Relaxed structures: CrHfAs2

Biaxial strain was applied to CrHfAs2 in the (0001) plane. Positive strain is tensile. The atoms and the rest of the lattice relaxed, so that the only stress is the imposed one.

CrHfAs2 (P-3m1), spin-polarized, relaxed in N12 (VASP):
{"group": "P-3m1", "cell": {"a": 3.582, "c": 6.044}, "sites": [["As", "2d", "1/3", "2/3", 0.7187], ["Cr", "1b", 0, 0, 0.5], ["Hf", "1a", 0, 0, 0]]}

CrHfAs2 (P-3m1), spin-polarized, relaxed in HSE06 (our DFT code):
{"group": "P-3m1", "cell": {"a": 3.702, "c": 6.272}, "sites": [["As", "2d", "1/3", "2/3", 0.2699], ["Cr", "1b", 0, 0, 0.5], ["Hf", "1a", 0, 0, 0]]}

CrHfAs2 (P-3m1), spin-polarized, relaxed in HSEsol (our DFT code):
{"group": "P-3m1", "cell": {"a": 3.665, "c": 6.203}, "sites": [["As", "2d", "1/3", "2/3", 0.2718], ["Cr", "1b", 0, 0, 0.5], ["Hf", "1a", 0, 0, 0]]}

CrHfAs2 (P-3m1), -2% biaxial strain in the (0001) plane, spin-polarized, relaxed in r2SCAN (our DFT code):
{"group": "P-3m1", "cell": {"a": 3.634, "c": 6.31}, "sites": [["As", "2d", "1/3", "2/3", 0.2709], ["Cr", "1b", 0, 0, 0.5], ["Hf", "1a", 0, 0, 0]]}

CrHfAs2 (P-3m1), -2% biaxial strain in the (0001) plane, spin-polarized, relaxed in PBEsol (our DFT code):
{"group": "P-3m1", "cell": {"a": 3.583, "c": 6.188}, "sites": [["As", "2d", "1/3", "2/3", 0.7221], ["Cr", "1b", 0, 0, 0.5], ["Hf", "1a", 0, 0, 0]]}

CrHfAs2 (P-3m1), -2% biaxial strain in the (0001) plane, spin-polarized, relaxed in N12 (VASP):
{"group": "P-3m1", "cell": {"a": 3.51, "c": 6.173}, "sites": [["As", "2d", "1/3", "2/3", 0.2803], ["Cr", "1b", 0, 0, 0.5], ["Hf", "1a", 0, 0, 0]]}

CrHfAs2 (P-3m1), -2% biaxial strain in the (0001) plane, spin-polarized, relaxed in HSE06 (our DFT code):
{"group": "P-3m1", "cell": {"a": 3.628, "c": 6.364}, "sites": [["As", "2d", "1/3", "2/3", 0.2697], ["Cr", "1b", 0, 0, 0.5], ["Hf", "1a", 0, 0, 0]]}

CrHfAs2 (P-3m1), -2% biaxial strain in the (0001) plane, spin-polarized, relaxed in HSEsol (our DFT code):
{"group": "P-3m1", "cell": {"a": 3.592, "c": 6.3}, "sites": [["As", "2d", "1/3", "2/3", 0.7285], ["Cr", "1b", 0, 0, 0.5], ["Hf", "1a", 0, 0, 0]]}

CrHfAs2 (P-3m1), -1% biaxial strain in the (0001) plane, spin-polarized, relaxed in r2SCAN (our DFT code):
{"group": "P-3m1", "cell": {"a": 3.671, "c": 6.259}, "sites": [["As", "2d", "1/3", "2/3", 0.2709], ["Cr", "1b", 0, 0, 0.5], ["Hf", "1a", 0, 0, 0]]}

CrHfAs2 (P-3m1), -1% biaxial strain in the (0001) plane, spin-polarized, relaxed in PBEsol (our DFT code):
{"group": "P-3m1", "cell": {"a": 3.619, "c": 6.126}, "sites": [["As", "2d", "1/3", "2/3", 0.7218], ["Cr", "1b", 0, 0, 0.5], ["Hf", "1a", 0, 0, 0]]}

CrHfAs2 (P-3m1), -1% biaxial strain in the (0001) plane, spin-polarized, relaxed in N12 (VASP):
{"group": "P-3m1", "cell": {"a": 3.545, "c": 6.107}, "sites": [["As", "2d", "1/3", "2/3", 0.2808], ["Cr", "1b", 0, 0, 0.5], ["Hf", "1a", 0, 0, 0]]}

CrHfAs2 (P-3m1), -1% biaxial strain in the (0001) plane, spin-polarized, relaxed in HSE06 (our DFT code):
{"group": "P-3m1", "cell": {"a": 3.665, "c": 6.317}, "sites": [["As", "2d", "1/3", "2/3", 0.7302], ["Cr", "1b", 0, 0, 0.5], ["Hf", "1a", 0, 0, 0]]}

CrHfAs2 (P-3m1), -1% biaxial strain in the (0001) plane, spin-polarized, relaxed in HSEsol (our DFT code):
{"group": "P-3m1", "cell": {"a": 3.629, "c": 6.25}, "sites": [["As", "2d", "1/3", "2/3", 0.2717], ["Cr", "1b", 0, 0, 0.5], ["Hf", "1a", 0, 0, 0]]}

CrHfAs2 (P-3m1), +1% biaxial strain in the (0001) plane, spin-polarized, relaxed in r2SCAN (our DFT code):
{"group": "P-3m1", "cell": {"a": 3.745, "c": 6.163}, "sites": [["As", "2d", "1/3", "2/3", 0.2708], ["Cr", "1b", 0, 0, 0.5], ["Hf", "1a", 0, 0, 0]]}

CrHfAs2 (P-3m1), +1% biaxial strain in the (0001) plane, spin-polarized, relaxed in PBEsol (our DFT code):
{"group": "P-3m1", "cell": {"a": 3.692, "c": 6.006}, "sites": [["As", "2d", "1/3", "2/3", 0.2789], ["Cr", "1b", 0, 0, 0.5], ["Hf", "1a", 0, 0, 0]]}

CrHfAs2 (P-3m1), +1% biaxial strain in the (0001) plane, spin-polarized, relaxed in N12 (VASP):
{"group": "P-3m1", "cell": {"a": 3.617, "c": 5.984}, "sites": [["As", "2d", "1/3", "2/3", 0.2818], ["Cr", "1b", 0, 0, 0.5], ["Hf", "1a", 0, 0, 0]]}

CrHfAs2 (P-3m1), +1% biaxial strain in the (0001) plane, spin-polarized, relaxed in HSE06 (our DFT code):
{"group": "P-3m1", "cell": {"a": 3.74, "c": 6.227}, "sites": [["As", "2d", "1/3", "2/3", 0.2698], ["Cr", "1b", 0, 0, 0.5], ["Hf", "1a", 0, 0, 0]]}

CrHfAs2 (P-3m1), +1% biaxial strain in the (0001) plane, spin-polarized, relaxed in HSEsol (our DFT code):
{"group": "P-3m1", "cell": {"a": 3.702, "c": 6.156}, "sites": [["As", "2d", "1/3", "2/3", 0.2719], ["Cr", "1b", 0, 0, 0.5], ["Hf", "1a", 0, 0, 0]]}

CrHfAs2 (P-3m1), +2% biaxial strain in the (0001) plane, spin-polarized, relaxed in r2SCAN (our DFT code):
{"group": "P-3m1", "cell": {"a": 3.782, "c": 6.119}, "sites": [["As", "2d", "1/3", "2/3", 0.2706], ["Cr", "1b", 0, 0, 0.5], ["Hf", "1a", 0, 0, 0]]}

CrHfAs2 (P-3m1), +2% biaxial strain in the (0001) plane, spin-polarized, relaxed in PBEsol (our DFT code):
{"group": "P-3m1", "cell": {"a": 3.729, "c": 5.947}, "sites": [["As", "2d", "1/3", "2/3", 0.7207], ["Cr", "1b", 0, 0, 0.5], ["Hf", "1a", 0, 0, 0]]}

CrHfAs2 (P-3m1), +2% biaxial strain in the (0001) plane, spin-polarized, relaxed in N12 (VASP):
{"group": "P-3m1", "cell": {"a": 3.653, "c": 5.923}, "sites": [["As", "2d", "1/3", "2/3", 0.7178], ["Cr", "1b", 0, 0, 0.5], ["Hf", "1a", 0, 0, 0]]}

CrHfAs2 (P-3m1), +2% biaxial strain in the (0001) plane, spin-polarized, relaxed in HSE06 (our DFT code):
{"group": "P-3m1", "cell": {"a": 3.777, "c": 6.186}, "sites": [["As", "2d", "1/3", "2/3", 0.7303], ["Cr", "1b", 0, 0, 0.5], ["Hf", "1a", 0, 0, 0]]}

CrHfAs2 (P-3m1), +2% biaxial strain in the (0001) plane, spin-polarized, relaxed in HSEsol (our DFT code):
{"group": "P-3m1", "cell": {"a": 3.739, "c": 6.113}, "sites": [["As", "2d", "1/3", "2/3", 0.7281], ["Cr", "1b", 0, 0, 0.5], ["Hf", "1a", 0, 0, 0]]}

CrHfAs2 (P-3m1), +2% biaxial strain in the (0001) plane, other dimensions held, spin-polarized, relaxed in r2SCAN (our DFT code):
{"group": "P-3m1", "cell": {"a": 3.782, "c": 6.21}, "sites": [["As", "2d", "1/3", "2/3", 0.2691], ["Cr", "1b", 0, 0, 0.5], ["Hf", "1a", 0, 0, 0]]}

CrHfAs2 (P-3m1), +2% biaxial strain in the (0001) plane, other dimensions held, spin-polarized, relaxed in PBEsol (our DFT code):
{"group": "P-3m1", "cell": {"a": 3.729, "c": 6.065}, "sites": [["As", "2d", "1/3", "2/3", 0.7222], ["Cr", "1b", 0, 0, 0.5], ["Hf", "1a", 0, 0, 0]]}

CrHfAs2 (P-3m1), +2% biaxial strain in the (0001) plane, other dimensions held, spin-polarized, relaxed in N12 (VASP):
{"group": "P-3m1", "cell": {"a": 3.653, "c": 6.045}, "sites": [["As", "2d", "1/3", "2/3", 0.7191], ["Cr", "1b", 0, 0, 0.5], ["Hf", "1a", 0, 0, 0]]}

CrHfAs2 (P-3m1), +2% biaxial strain in the (0001) plane, other dimensions held, spin-polarized, relaxed in HSE06 (our DFT code):
{"group": "P-3m1", "cell": {"a": 3.777, "c": 6.271}, "sites": [["As", "2d", "1/3", "2/3", 0.7319], ["Cr", "1b", 0, 0, 0.5], ["Hf", "1a", 0, 0, 0]]}

CrHfAs2 (P-3m1), +2% biaxial strain in the (0001) plane, other dimensions held, spin-polarized, relaxed in HSEsol (our DFT code):
{"group": "P-3m1", "cell": {"a": 3.739, "c": 6.201}, "sites": [["As", "2d", "1/3", "2/3", 0.7297], ["Cr", "1b", 0, 0, 0.5], ["Hf", "1a", 0, 0, 0]]}
